Ca2Zn3Al (P63/mmc)

The starting structure is a guess, made by putting other elements into another crystal's structure, and relaxing or resizing it with learned potentials.

The geometry is from r2SCAN (our DFT code, 500 eV cutoff) under symmetry constraints. Single-point runs followed with the hybrid HSE06 (our DFT code). Values from PBEsol (our DFT code) and the machine-learned potential PET-OMat-S follow a separate relaxation.

Computing times, on virtual CPUs of a shared AMD EPYC server
Method | k-points | One run
r2SCAN (our DFT code) | 6×6×4 | 44 s on 1 CPU
r2SCAN (VASP) | 6×6×4 | not given
PBEsol (our DFT code) | 6×6×4 | 28 s on 1 CPU
r2SCAN (our DFT code, second run) | 6×6×4 | 31 s on 1 CPU
TM (VASP) | 6×6×4 | not given
HSE06 (our DFT code) | 6×6×4 | 94 s on 6 CPUs
PET-OMat-S | n/a | under 1 s on 1 CPU
One run is the wall time to compute the 12-atom cell from scratch, at fixed geometry with those k-points, plus any analysis of its bands, orbitals and charges, which differs between methods.

HSE06 tends to make a metal's bands too wide and its moments too large, so a GGA is often nearer to measurement. The density of states is a broadened average over interpolated bands, and can be 20% or more from the value at the Fermi level itself.

data_Ca2Zn3Al
_symmetry_space_group_name_H-M 'P63/mmc'
_symmetry_Int_Tables_number 194
_cell_length_a 5.617
_cell_length_b 5.617
_cell_length_c 8.724
_cell_angle_alpha 90
_cell_angle_beta 90
_cell_angle_gamma 120
loop_
_atom_site_label
_atom_site_fract_x
_atom_site_fract_y
_atom_site_fract_z
Al1 0 0 0
Ca1 0.3333 0.6667 0.0569
Zn1 0.3373 0.1686 0.25

Property | r2SCAN | HSE06 | PBEsol | PET-OMat-S
Formation energy (eV/atom) | −0.333 | n/a | −0.309 | −0.290
Volume per atom (Å³) | 19.86 | n/a | 19.42 | 20.44
Bulk modulus (GPa) | n/a | n/a | 57 | 47
Density of states within 0.4 eV of E_F (states/eV per atom) | 0.35 | 0.30 | 0.40 | n/a
Highest phonon at Γ (cm⁻¹) | n/a | n/a | 261 | 242

It has no band gap in r2SCAN. It has none in HSE06 either.

At 0 K, PBEsol finds no imaginary vibration at the zone centre.